Relaxed structures: Fm-3m BaS(100) on F-43m CdS(110)

6 cells of BaS(100) on 5 of CdS(110), with [01-3] along [1-11]; the film is strained by +2.6% and −3.3% in the plane and +0.4% along its normal. The learned potential PET-MAD placed the film on the substrate, for up to three pairs of terminations. DFT then relaxed up to 6 Å on each side of the interface, with the rest of the substrate held and the rest of the film rigid, and the same atoms of each slab alone.

The strained slab of Fm-3m BaS(100) alone (36 Ba and 36 S atoms), relaxed in r2SCAN+rVV10:
72
Lattice="-8.2902 5.862 0 -4.1451 -11.7241 0 0 0 30.24" pbc="T T F"
Ba -6.139 -9.872 7.159
S -5.103 -6.938 7.166
Ba -8.211 -5.964 7.16
S -11.32 -4.986 7.165
Ba -4.068 -4.009 7.162
S -7.177 -3.029 7.167
Ba -10.286 -2.056 7.159
S -3.03 -1.076 7.166
Ba -6.137 -0.102 7.158
S -9.249 0.877 7.171
S -5.101 2.832 7.166
Ba -8.213 3.806 7.158
S -6.141 -9.861 10.299
Ba -5.104 -6.933 10.305
S -8.216 -5.956 10.298
Ba -11.323 -4.981 10.304
S -4.071 -4 10.299
Ba -7.179 -3.027 10.304
S -10.29 -2.048 10.298
Ba -3.031 -1.072 10.305
S -6.143 -0.094 10.297
Ba -9.248 0.88 10.302
Ba -5.104 2.834 10.304
S -8.216 3.814 10.297
Ba -6.143 -9.864 13.52
S -5.106 -6.933 13.52
Ba -8.215 -5.956 13.52
S -11.324 -4.979 13.52
Ba -4.07 -4.002 13.52
S -7.179 -3.025 13.52
Ba -10.288 -2.048 13.52
S -3.034 -1.071 13.52
Ba -6.143 -0.094 13.52
S -9.252 0.883 13.52
S -5.106 2.837 13.52
Ba -8.215 3.814 13.52
S -6.143 -9.864 16.726
Ba -5.106 -6.933 16.726
S -8.215 -5.956 16.726
Ba -11.324 -4.979 16.726
S -4.07 -4.002 16.726
Ba -7.179 -3.025 16.726
S -10.288 -2.048 16.726
Ba -3.034 -1.071 16.726
S -6.143 -0.094 16.726
Ba -9.252 0.883 16.726
Ba -5.106 2.837 16.726
S -8.215 3.814 16.726
Ba -6.138 -9.864 19.937
S -5.107 -6.929 19.946
Ba -8.21 -5.956 19.937
S -11.324 -4.975 19.946
Ba -4.065 -4.002 19.937
S -7.179 -3.021 19.946
Ba -10.283 -2.048 19.937
S -3.034 -1.067 19.946
Ba -6.138 -0.094 19.937
S -9.252 0.887 19.946
S -5.107 2.841 19.946
Ba -8.21 3.814 19.937
S -6.137 -9.869 23.075
Ba -5.102 -6.94 23.082
S -8.209 -5.961 23.075
Ba -11.32 -4.986 23.082
S -4.064 -4.007 23.075
Ba -7.175 -3.032 23.082
S -10.282 -2.053 23.075
Ba -3.03 -1.078 23.082
S -6.137 -0.099 23.075
Ba -9.247 0.876 23.082
Ba -5.102 2.83 23.082
S -8.21 3.809 23.075
